Relaxed structures: Fd-3m La2Hf2O7(110) on Pnma NdGaO3(100)

1 cell of La2Hf2O7(110) on 2 of NdGaO3(100), with [1-10] along [010]; the film is strained by +1.5% and +1.0% in the plane and −0.8% along its normal. The learned potential PET-MAD placed the film on the substrate, for up to three pairs of terminations. DFT then relaxed up to 6 Å on each side of the interface, with the rest of the substrate held and the rest of the film rigid, and the same atoms of each slab alone.

The interface (28 Ga, 20 Hf, 20 La, 28 Nd and 154 O atoms), relaxed in r2SCAN+rVV10:
250
Lattice="0 7.7085 0 -10.8459 0 0 0 0 53.76" pbc="T T F"
O -7.151 0.085 7.08
O -1.728 0.085 7.08
O -7.154 3.769 7.081
O -1.731 3.769 7.081
O -10.476 1.927 7.911
O -5.053 1.927 7.911
Nd -8.037 5.783 7.868
Nd -2.615 5.783 7.868
O -5.553 5.778 8.036
O -0.13 5.778 8.036
Ga -5.577 0.076 8.128
Ga -0.154 0.076 8.128
Ga -5.578 3.779 8.127
Ga -0.155 3.779 8.127
Nd -8.101 1.929 8.177
Nd -2.678 1.929 8.177
O -9.336 4.078 9.194
O -3.913 4.078 9.194
O -9.337 7.485 9.191
O -3.915 7.485 9.191
O -6.573 0.235 9.754
O -1.15 0.235 9.754
O -6.575 3.616 9.753
O -1.151 3.616 9.753
Nd -10.761 5.78 10.592
Nd -5.338 5.78 10.592
Ga -8.158 0.025 10.842
Ga -2.735 0.025 10.842
O -8.499 1.927 10.771
O -3.076 1.927 10.771
Ga -8.159 3.83 10.842
Ga -2.736 3.83 10.842
O -7.819 5.781 10.837
O -2.396 5.781 10.837
Nd -5.464 1.927 11.08
Nd -0.041 1.927 11.08
O -9.69 4.146 12.043
O -4.267 4.146 12.043
O -9.69 7.415 12.043
O -4.266 7.415 12.043
O -6.989 0.33 12.475
O -1.566 0.33 12.475
O -6.989 3.524 12.475
O -1.566 3.524 12.475
Nd -8.191 5.781 13.391
Nd -2.768 5.781 13.391
O -10.412 1.927 13.541
O -4.989 1.927 13.541
Ga -5.423 0 13.635
Ga 0 0 13.635
Ga -5.423 3.854 13.635
Ga 0 3.854 13.635
O -5.857 5.781 13.73
O -0.434 5.781 13.73
Nd -8.078 1.927 13.879
Nd -2.655 1.927 13.879
O -9.28 4.184 14.795
O -3.857 4.184 14.795
O -9.28 7.379 14.795
O -3.857 7.379 14.795
O -6.569 0.33 15.227
O -1.146 0.33 15.227
O -6.569 3.524 15.227
O -1.146 3.524 15.227
Nd -10.79 5.781 16.143
Nd -5.367 5.781 16.143
O -8.568 1.927 16.292
O -3.145 1.927 16.292
Ga -8.134 0 16.387
Ga -2.712 0 16.387
Ga -8.134 3.854 16.387
Ga -2.712 3.854 16.387
O -7.701 5.781 16.481
O -2.278 5.781 16.481
Nd -5.479 1.927 16.63
Nd -0.056 1.927 16.63
O -9.7 4.184 17.546
O -4.277 4.184 17.546
O -9.7 7.379 17.546
O -4.277 7.379 17.546
O -6.989 0.33 17.978
O -1.566 0.33 17.978
O -6.989 3.524 17.978
O -1.566 3.524 17.978
Nd -8.191 5.781 18.894
Nd -2.768 5.781 18.894
O -10.412 1.927 19.043
O -4.989 1.927 19.043
Ga -5.423 0 19.138
Ga 0 0 19.138
Ga -5.423 3.854 19.138
Ga 0 3.854 19.138
O -5.857 5.781 19.232
O -0.434 5.781 19.232
Nd -8.078 1.927 19.381
Nd -2.655 1.927 19.381
O -9.28 4.184 20.298
O -3.857 4.184 20.298
O -9.28 7.379 20.298
O -3.857 7.379 20.298
O -6.589 0.326 20.728
O -6.591 3.525 20.722
O -1.161 0.309 20.782
O -1.162 3.546 20.78
Nd -10.81 5.781 21.601
Nd -5.398 5.785 21.586
O -8.602 1.923 21.785
Ga -8.163 0.002 21.901
O -3.083 1.921 21.884
Ga -8.157 3.849 21.901
Ga -2.717 7.678 21.949
Ga -2.707 3.886 21.958
O -7.729 5.784 21.994
Nd -5.508 1.925 22.139
O -2.276 5.787 22.114
Nd -0.107 1.928 22.227
O -4.372 4.11 22.883
O -4.353 7.438 22.944
O -9.772 4.167 22.961
O -9.777 7.399 22.963
O -7.056 0.335 23.538
O -7.061 3.509 23.516
O -1.587 3.58 23.74
O -1.589 0.275 23.767
Ga -5.412 3.961 24.418
Nd -8.293 5.777 24.444
Ga -5.443 7.591 24.465
O -10.482 1.931 24.596
O -5.276 1.953 24.611
Ga -10.677 3.901 24.627
Ga -10.679 7.663 24.637
O -5.99 5.762 24.705
Nd -2.606 5.821 24.755
O -0.316 5.777 24.87
Nd -2.879 1.924 24.997
Nd -8.139 1.92 25.092
O -3.907 4.03 25.55
O -9.084 3.948 25.645
O -9.094 7.608 25.643
O -4.005 7.573 25.631
O -2.655 1.718 27.277
O -2.65 6.015 27.367
Hf -3.95 7.702 27.704
La -4.333 3.999 27.788
O -5.397 1.533 28.031
O -5.358 6.247 28.125
O -6.348 3.901 29.239
La -1.312 5.798 29.405
O -0.125 0.047 29.547
La -1.346 1.971 29.459
O -10.645 3.876 29.514
O -2.849 3.889 29.543
O -7.508 0.045 29.567
O -3.148 0.055 29.557
Hf -6.616 1.882 29.636
Hf -6.654 5.909 29.665
O -8.143 2.32 30.968
O -8.162 5.474 30.991
O -5.334 1.685 31.09
O -5.36 6.106 31.114
La -9.46 0.044 31.212
Hf -9.563 3.885 31.246
Hf -3.951 0.037 31.462
La -3.854 3.902 31.573
O -2.68 1.612 31.773
O -10.804 2.301 31.766
O -10.804 5.468 31.769
O -2.686 6.172 31.774
O -8.126 0.041 33.259
O -4.913 0.047 33.276
O -0.496 0.037 33.337
Hf -1.282 1.944 33.303
La -6.837 1.997 33.306
O -8.62 3.885 33.258
O -5.443 3.893 33.308
O -2.173 3.891 33.306
La -6.838 5.791 33.315
Hf -1.278 5.838 33.298
O -2.689 1.611 34.836
O -10.818 2.318 34.834
O -10.815 5.469 34.836
O -2.693 6.169 34.834
La -9.466 0.039 35.174
Hf -4.042 0.038 35.174
Hf -9.467 3.892 35.174
La -4.042 3.893 35.173
O -5.392 1.615 35.513
O -8.116 2.317 35.516
O -8.114 5.468 35.513
O -5.396 6.171 35.512
O -10.836 0.038 37.057
O -7.612 0.038 37.056
O -3.168 0.037 37.057
Hf -6.753 1.966 37.058
La -1.331 1.965 37.057
O -10.341 3.888 37.057
O -5.898 3.893 37.06
O -2.672 3.891 37.057
Hf -6.754 5.82 37.057
La -1.332 5.819 37.057
O -5.392 1.615 38.603
O -8.116 2.314 38.601
O -8.112 5.466 38.602
O -5.395 6.173 38.6
La -9.465 0.038 38.939
Hf -4.044 0.038 38.941
Hf -9.465 3.893 38.94
La -4.043 3.893 38.94
O -2.691 1.614 39.279
O -10.819 2.317 39.278
O -10.815 5.469 39.28
O -2.693 6.172 39.282
O -8.095 0.037 40.823
O -4.918 0.034 40.823
O -0.475 0.039 40.826
La -6.755 1.965 40.824
Hf -1.331 1.966 40.823
O -8.591 3.891 40.824
O -5.413 3.892 40.823
O -2.189 3.892 40.822
La -6.754 5.819 40.823
Hf -1.33 5.82 40.824
O -2.707 1.635 42.346
O -10.809 2.313 42.333
O -10.814 5.469 42.337
O -2.708 6.15 42.343
Hf -3.957 0.039 42.614
La -3.905 3.892 42.605
Hf -9.548 3.891 42.838
La -9.465 0.046 42.88
O -5.349 1.645 42.983
O -5.349 6.142 42.983
O -8.141 2.351 43.201
O -8.142 5.434 43.198
O -7.461 0.04 44.497
O -3.195 0.03 44.503
O -0.137 0.038 44.541
Hf -6.578 1.878 44.489
Hf -6.583 5.909 44.484
O -10.67 3.891 44.585
O -2.91 3.893 44.628
La -1.325 1.989 44.677
La -1.323 5.797 44.664
O -6.032 3.893 44.763
O -5.404 1.525 46.089
O -5.407 6.245 46.093
Hf -3.881 0.041 46.309
La -4.205 3.925 46.421
O -2.752 1.722 46.634
O -2.774 6.036 46.631

The strained slab of Fd-3m La2Hf2O7(110) alone (20 Hf, 20 La and 70 O atoms), relaxed in r2SCAN+rVV10:
110
Lattice="0 7.7085 0 -10.8459 0 0 0 0 33.6" pbc="T T F"
O -2.875 1.759 7.23
O -2.825 6.083 7.224
La -4.287 3.812 7.436
Hf -3.967 0.03 7.553
O -5.488 1.56 7.756
O -5.487 6.269 7.756
O -6.092 3.892 9.096
La -1.429 1.979 9.212
O -2.971 3.885 9.239
La -1.444 5.811 9.178
O -0.214 0.037 9.278
O -10.76 3.891 9.252
O -7.509 0.038 9.364
O -3.297 0.044 9.36
Hf -6.638 1.883 9.386
Hf -6.626 5.902 9.377
O -8.214 2.36 10.624
O -8.208 5.425 10.624
La -9.5 0.035 10.906
O -5.407 1.66 10.882
O -5.403 6.125 10.88
Hf -9.632 3.896 10.959
Hf -4.028 0.038 11.284
La -3.982 3.895 11.277
O -2.746 1.617 11.517
O -0.005 2.295 11.505
O 0 5.489 11.512
O -2.744 6.171 11.515
O -8.199 0.038 12.976
O -5.016 0.042 13.05
Hf -1.338 1.953 13.037
O -8.675 3.894 12.985
O -2.245 3.893 13.031
Hf -1.337 5.832 13.036
O -0.577 0.039 13.09
La -6.904 1.993 13.058
O -5.516 3.892 13.05
La -6.917 5.781 13.052
O -2.748 1.613 14.575
O -0.031 2.32 14.573
O -0.028 5.47 14.576
O -2.752 6.17 14.574
La -9.524 0.04 14.913
Hf -4.101 0.04 14.913
Hf -9.526 3.893 14.914
La -4.101 3.894 14.912
O -5.451 1.616 15.253
O -8.175 2.319 15.255
O -8.172 5.469 15.252
O -5.455 6.173 15.251
O -7.671 0.039 16.795
O -3.227 0.038 16.797
O -0.049 0.039 16.796
Hf -6.812 1.967 16.797
La -1.39 1.966 16.796
O -10.4 3.89 16.796
O -5.957 3.895 16.8
O -2.731 3.893 16.796
Hf -6.813 5.821 16.796
La -1.391 5.82 16.797
O -5.451 1.616 18.342
O -8.175 2.316 18.34
O -8.171 5.467 18.341
O -5.454 6.174 18.339
La -9.524 0.04 18.678
Hf -4.103 0.039 18.68
Hf -9.524 3.894 18.679
La -4.101 3.894 18.679
O -2.749 1.615 19.019
O -0.032 2.318 19.017
O -0.028 5.47 19.019
O -2.752 6.173 19.021
O -8.154 0.038 20.563
O -4.977 0.035 20.562
O -0.534 0.04 20.566
La -6.813 1.966 20.563
Hf -1.39 1.967 20.562
O -8.65 3.893 20.563
O -5.472 3.894 20.563
O -2.248 3.893 20.561
La -6.813 5.82 20.562
Hf -1.389 5.821 20.563
O -2.765 1.636 22.085
O -0.022 2.314 22.072
O -0.027 5.471 22.076
O -2.766 6.151 22.083
La -3.963 3.893 22.345
Hf -4.016 0.04 22.353
La -9.524 0.047 22.619
Hf -9.607 3.892 22.577
O -5.407 1.647 22.722
O -5.408 6.143 22.723
O -8.2 2.352 22.941
O -8.201 5.435 22.938
O -7.52 0.041 24.236
O -3.254 0.032 24.242
Hf -6.637 1.879 24.228
Hf -6.641 5.91 24.223
O -0.196 0.039 24.28
O -10.729 3.892 24.325
La -1.384 1.99 24.416
O -2.969 3.895 24.368
La -1.382 5.798 24.403
O -6.091 3.895 24.502
O -5.463 1.526 25.828
O -5.466 6.246 25.832
Hf -3.94 0.042 26.048
La -4.264 3.927 26.16
O -2.811 1.723 26.373
O -2.832 6.038 26.37

The interface (28 Ga, 20 Hf, 20 La, 28 Nd and 154 O atoms), relaxed in r2SCAN+rVV10:
250
Lattice="0 7.7085 0 -10.8459 0 0 0 0 53.76" pbc="T T F"
O -8.862 3.812 7.128
O -3.439 3.812 7.128
O -7.148 0.007 7.208
O -1.726 0.007 7.208
O -10.704 1.932 8.108
O -5.281 1.932 8.108
Ga -10.487 3.797 8.124
Ga -5.064 3.797 8.124
O -5.613 5.607 8.08
O -0.19 5.607 8.08
Ga -5.598 0.01 8.228
Ga -0.175 0.01 8.228
Nd -8.027 5.686 8.17
Nd -2.604 5.686 8.17
Nd -8.087 1.866 8.273
Nd -2.664 1.866 8.273
O -9.378 7.464 9.188
O -3.955 7.464 9.188
O -6.803 3.631 9.624
O -1.38 3.631 9.624
O -9.542 4.028 9.722
O -4.119 4.028 9.722
O -6.578 0.162 9.885
O -1.155 0.162 9.885
Nd -10.813 5.751 10.783
Nd -5.39 5.751 10.783
O -8.507 1.871 10.88
O -3.084 1.871 10.88
Ga -8.135 0.015 11.024
Ga -2.712 0.015 11.024
Ga -8.155 3.796 11.006
Ga -2.732 3.796 11.006
O -7.847 5.784 10.982
O -2.424 5.784 10.982
Nd -5.468 1.989 11.088
Nd -0.045 1.989 11.088
O -9.71 7.416 12.142
O -4.287 7.416 12.142
O -9.67 4.145 12.263
O -4.247 4.145 12.263
O -6.989 0.33 12.6
O -1.566 0.33 12.6
O -6.989 3.524 12.6
O -1.566 3.524 12.6
Nd -8.191 5.781 13.516
Nd -2.768 5.781 13.516
O -10.412 1.927 13.665
O -4.989 1.927 13.665
Ga -5.423 0 13.759
Ga 0 0 13.759
Ga -5.423 3.854 13.759
Ga 0 3.854 13.759
O -5.857 5.781 13.854
O -0.434 5.781 13.854
Nd -8.078 1.927 14.003
Nd -2.655 1.927 14.003
O -9.28 4.184 14.919
O -3.857 4.184 14.919
O -9.28 7.379 14.919
O -3.857 7.379 14.919
O -6.569 0.33 15.351
O -1.146 0.33 15.351
O -6.569 3.524 15.351
O -1.146 3.524 15.351
Nd -10.79 5.781 16.267
Nd -5.367 5.781 16.267
O -8.568 1.927 16.416
O -3.145 1.927 16.416
Ga -8.134 0 16.511
Ga -2.712 0 16.511
Ga -8.134 3.854 16.511
Ga -2.712 3.854 16.511
O -7.701 5.781 16.605
O -2.278 5.781 16.605
Nd -5.479 1.927 16.755
Nd -0.056 1.927 16.755
O -9.7 4.184 17.671
O -4.277 4.184 17.671
O -9.7 7.379 17.671
O -4.277 7.379 17.671
O -6.989 0.33 18.102
O -1.566 0.33 18.102
O -6.989 3.524 18.102
O -1.566 3.524 18.102
Nd -8.191 5.781 19.018
Nd -2.768 5.781 19.018
O -10.412 1.927 19.167
O -4.989 1.927 19.167
Ga -5.423 0 19.262
Ga 0 0 19.262
Ga -5.423 3.854 19.262
Ga 0 3.854 19.262
O -5.857 5.781 19.357
O -0.434 5.781 19.357
Nd -8.078 1.927 19.506
Nd -2.655 1.927 19.506
O -9.28 4.184 20.422
O -3.857 4.184 20.422
O -9.28 7.379 20.422
O -3.857 7.379 20.422
O -1.161 3.591 20.825
O -6.559 0.333 20.94
O -1.142 0.315 20.873
O -6.582 3.584 20.864
O -3.137 1.911 21.804
Nd -10.836 5.753 21.764
Nd -5.321 5.798 21.788
O -8.497 1.902 21.936
Ga -8.179 7.659 21.93
Ga -2.756 3.855 22.027
Ga -2.737 0.035 22.079
Ga -8.105 3.881 22.13
Nd -0.055 1.983 22.187
O -2.347 5.85 22.205
Nd -5.402 2.028 22.295
O -7.632 5.863 22.394
O -9.756 7.588 22.964
O -4.302 4.159 23.115
O -9.718 4.097 23.186
O -4.392 7.549 23.173
O -1.645 3.333 23.473
O -6.934 3.332 23.587
O -1.486 0.585 23.721
O -0.595 5.789 24.375
Ga 0 7.471 24.418
Ga -0.334 4.018 24.555
Nd -3.008 5.557 24.726
O -6.781 0.211 24.789
Ga -4.968 0.238 24.971
O -4.64 2.177 25.012
Ga -5.704 3.708 25.005
Nd -8.286 1.932 25.232
O -5.405 5.522 25.17
Nd -7.796 5.835 25.191
O -10.548 2.463 25.273
Nd -2.223 1.831 25.6
O -9.587 7.581 25.661
O -3.46 7.523 25.885
O -1.762 4.054 26.079
O -7.217 3.726 26.16
O -8.706 5.908 27.367
O -8.844 1.636 27.505
La -10.456 3.729 27.633
Hf -10.012 7.559 27.69
O -0.875 1.36 27.755
O -0.564 6.097 28.052
La -7.421 1.842 29.427
O -1.252 3.695 29.371
La -7.388 5.603 29.393
O -5.863 3.72 29.489
O -8.965 3.756 29.466
O -9.265 7.569 29.531
O -6.199 7.586 29.475
Hf -1.833 1.687 29.605
Hf -1.8 5.713 29.621
O -2.67 7.55 29.588
O -3.359 2.173 30.826
O -3.346 5.245 30.883
O -0.549 1.451 31.035
O -0.563 5.95 31.101
La -4.681 7.566 31.137
Hf -4.772 3.719 31.202
Hf -9.991 7.566 31.445
La -9.974 3.729 31.464
O -8.732 1.448 31.713
O -5.985 2.118 31.732
O -5.987 5.32 31.724
O -8.729 5.987 31.717
Hf -7.337 1.78 33.248
O -8.231 3.718 33.244
O -3.812 3.704 33.202
Hf -7.336 5.655 33.248
O -3.339 7.572 33.19
O -0.132 7.59 33.243
La -2.027 1.803 33.282
O -0.663 3.708 33.262
La -2.049 5.608 33.264
O -6.567 7.571 33.291
O -8.739 1.437 34.782
O -6.022 2.144 34.781
O -6.019 5.295 34.783
O -8.743 5.994 34.781
La -10.092 3.718 35.12
Hf -4.671 3.718 35.121
Hf -10.092 7.572 35.12
La -4.67 7.573 35.12
O -0.596 1.44 35.46
O -3.32 2.143 35.462
O -3.317 5.293 35.46
O -0.6 5.997 35.459
La -7.381 1.79 37.003
Hf -1.957 1.791 37.004
O -8.722 3.717 37.004
O -5.545 3.714 37.003
O -1.102 3.719 37.007
La -7.381 5.645 37.004
Hf -1.958 5.646 37.003
O -9.218 7.571 37.004
O -6.04 7.572 37.004
O -2.816 7.572 37.002
O -0.596 1.44 38.549
O -3.32 2.14 38.547
O -3.316 5.291 38.549
O -0.599 5.998 38.547
La -10.092 3.719 38.887
Hf -4.669 3.718 38.886
Hf -10.094 7.572 38.887
La -4.669 7.572 38.886
O -8.74 1.439 39.226
O -6.023 2.143 39.225
O -6.019 5.295 39.226
O -8.743 5.997 39.228
Hf -7.381 1.791 40.769
La -1.958 1.791 40.77
O -8.239 3.717 40.768
O -3.795 3.717 40.77
O -0.617 3.718 40.77
Hf -7.38 5.646 40.77
La -1.958 5.644 40.769
O -6.525 7.573 40.773
O -3.299 7.571 40.77
O -0.122 7.568 40.77
O -8.757 1.46 42.293
O -6.013 2.139 42.279
O -6.018 5.295 42.283
O -8.757 5.975 42.29
La -9.954 3.718 42.552
Hf -10.007 7.573 42.56
Hf -4.752 3.717 42.784
La -4.669 7.58 42.827
O -0.552 1.471 42.93
O -0.553 5.967 42.93
O -3.345 2.177 43.148
O -3.346 5.26 43.145
Hf -1.782 1.703 44.435
Hf -1.787 5.734 44.431
O -9.245 7.564 44.449
O -2.665 7.574 44.443
O -5.874 3.717 44.532
O -6.187 7.572 44.487
La -7.375 1.815 44.623
O -8.96 3.719 44.575
La -7.373 5.622 44.611
O -1.236 3.719 44.71
O -0.608 1.35 46.036
O -0.611 6.071 46.04
Hf -9.931 7.575 46.255
La -10.255 3.751 46.367
O -8.802 1.547 46.58
O -8.823 5.862 46.578
